Relaxed point defects in Er2ZnS4 (Pnma)

Each is one defect in a periodic cell, named by the atoms that it adds and removes. Nearby atoms may have rearranged, and its site needn't be the most stable one. Unless it was free, the lattice is the bulk crystal's, which may come from another functional.

C in place of one S atom (CEr16S31Zn8, charge -2), relaxed in r2SCAN:
56
Lattice="0 7.7912 -6.2698 0 7.7912 6.2698 13.3718 0 0" pbc="T T T"
S 2.234 7.743 -4.773
S 12.431 5.829 -4.673
S 8.903 7.723 -4.637
S 5.47 9.787 -4.569
Zn 1.238 5.906 -3.675
Er 2.953 10.202 -3.505
Er 10.241 5.836 -3.095
Er 6.525 7.802 -3.065
Er 6.678 11.697 -3.114
Zn 12.195 9.71 -2.567
S 7.876 5.847 -1.74
S 7.651 1.959 -1.556
S 4.445 3.778 -1.636
S 4.373 7.842 -1.602
S 0.972 9.725 -1.608
S 4.426 11.627 -1.612
S 11.147 3.82 -1.503
S 11.138 7.88 -1.513
S 7.595 9.744 -1.514
S 11.135 11.576 -1.548
S 1.201 5.816 -1.41
S 1.196 13.614 -1.434
Zn 5.484 1.97 -0.572
Zn 5.327 9.658 -0.612
Er 9.862 1.974 0.016
Er 0.06 7.747 0.035
Er 9.825 9.741 -0.004
Er 0.028 11.665 -0.013
Er 3.513 13.652 -0.022
Er 0.286 3.852 0.217
Er 3.397 5.56 0.202
Zn 7.907 5.838 0.537
Zn 7.923 13.689 0.564
S 12.173 1.9 1.424
C 2.187 4.064 1.436
S 12.166 9.733 1.405
S 5.771 5.847 1.539
S 5.736 13.638 1.506
S 8.934 3.999 1.604
S 12.44 5.83 1.624
S 2.245 7.667 1.592
S 8.939 7.693 1.582
S 2.249 11.804 1.553
S 8.932 11.8 1.583
S 5.485 9.74 1.697
Zn 1.388 5.532 2.528
Er 10.278 5.849 3.124
Er 6.692 7.794 3.116
Er 3.129 9.698 3.089
Er 6.667 11.691 3.115
Zn 12.152 9.805 3.701
S 7.916 5.861 4.544
S 4.471 7.887 4.673
S 11.117 7.909 4.716
S 0.947 9.719 4.651
Er 0.006 7.771 6.24

C in place of one S atom (CEr32S63Zn16, charge -1, atomic moments summing to 0.7 μB), relaxed in r2SCAN:
112
Lattice="0 -7.7912 -12.5397 0 7.7912 -12.5397 13.3718 -7.7912 0" pbc="T T T"
Er 0.001 -0.005 -25.063
Zn 1.227 -1.96 -22.489
Er 6.688 -3.853 -21.916
Zn 12.186 -5.841 -21.38
S 7.852 -1.853 -20.565
S 4.443 -4.003 -20.39
S 4.452 0.088 -20.417
S 0.982 1.948 -20.441
S 11.131 -7.69 -20.343
S 7.623 -5.842 -20.328
S 11.13 -3.994 -20.343
S 1.228 -1.964 -20.208
Zn 5.471 -5.844 -19.326
Er 9.827 -5.842 -18.781
Er 0.025 -3.898 -18.783
Er 3.58 -1.937 -18.825
Er 0.029 0.018 -18.845
Zn 7.901 -1.952 -18.287
S 12.187 -5.843 -17.411
S 2.259 -0.098 -17.277
S 12.448 -9.724 -17.21
S 8.917 -7.888 -17.202
S 2.274 -3.797 -17.247
S 8.919 -3.795 -17.203
S 5.753 -1.973 -17.249
S 5.493 -5.843 -17.04
Zn 1.239 -1.945 -16.228
Er 10.245 -9.733 -15.669
Er 10.246 -1.951 -15.668
Er 6.695 -0.002 -15.682
Er 3.149 1.947 -15.698
Er 6.692 -7.773 -15.593
Er 3.176 -5.845 -15.617
Er 6.694 -3.912 -15.594
Zn 12.164 -5.843 -15.13
S 7.913 -9.757 -14.259
S 7.914 -1.928 -14.257
S 11.128 -11.784 -14.068
S 11.139 -7.69 -14.083
S 0.941 -5.844 -14.127
S 11.141 -3.996 -14.083
S 4.452 0.107 -14.139
S 11.127 0.099 -14.067
S 0.953 1.948 -14.142
S 7.629 1.949 -14.066
S 4.451 3.791 -14.141
S 4.481 -7.637 -14.02
S 7.582 -5.842 -13.97
S 4.48 -4.047 -14.022
S 1.203 -1.945 -13.945
S 1.203 5.84 -13.945
Zn 5.47 1.95 -13.07
Er 3.558 -9.73 -12.57
Zn 5.427 -5.836 -12.615
Er 3.558 -1.955 -12.569
Er 9.811 -5.842 -12.53
Er 0.002 -3.89 -12.524
Er 0.001 0.002 -12.532
Er 9.821 1.95 -12.509
Er 0.002 3.894 -12.531
Zn 7.92 -9.744 -11.977
Zn 7.922 -1.938 -11.975
S 12.165 -13.634 -11.126
S 12.17 -5.843 -11.126
S 5.748 -9.73 -11.029
S 2.247 -7.912 -11.007
S 8.951 -7.892 -10.958
S 2.248 -3.776 -11.008
S 8.955 -3.791 -10.957
S 5.749 -1.956 -11.029
S 2.253 -0.093 -11.005
S 2.254 3.989 -11.005
S 8.933 -11.59 -10.917
S 12.429 -9.732 -10.92
S 12.43 -1.955 -10.918
S 8.934 -0.093 -10.916
S 5.503 1.948 -10.789
C 5.479 -5.843 -10.621
Zn 1.224 -1.936 -9.952
Er 6.602 -7.613 -9.559
Er 6.608 -4.071 -9.559
Er 3.315 -5.845 -9.542
Er 10.206 -9.715 -9.358
Er 10.208 -1.968 -9.357
Er 6.689 -0.04 -9.376
Er 3.15 1.947 -9.425
Zn 12.166 -5.844 -8.844
S 7.854 -2.039 -8.024
S 4.453 -3.981 -7.882
S 4.444 0.108 -7.851
S 0.957 1.947 -7.863
S 11.151 -7.689 -7.788
S 7.645 -5.842 -7.804
S 11.152 -3.997 -7.789
S 1.227 -1.932 -7.67
Zn 5.475 -5.84 -6.847
Er 9.814 -5.842 -6.259
Er 0.029 -3.913 -6.306
Er 3.58 -1.96 -6.287
Er 0.026 0.002 -6.242
Zn 7.898 -1.939 -5.746
S 12.169 -5.843 -4.851
S 12.45 -9.754 -4.668
S 8.936 -7.897 -4.675
S 2.26 -3.801 -4.74
S 8.935 -3.787 -4.677
S 5.751 -1.921 -4.709
S 2.275 -0.101 -4.707
S 5.492 -5.843 -4.554
Zn 1.242 -1.956 -3.687
Er 6.694 -3.892 -3.143
Zn 12.153 -5.843 -2.571
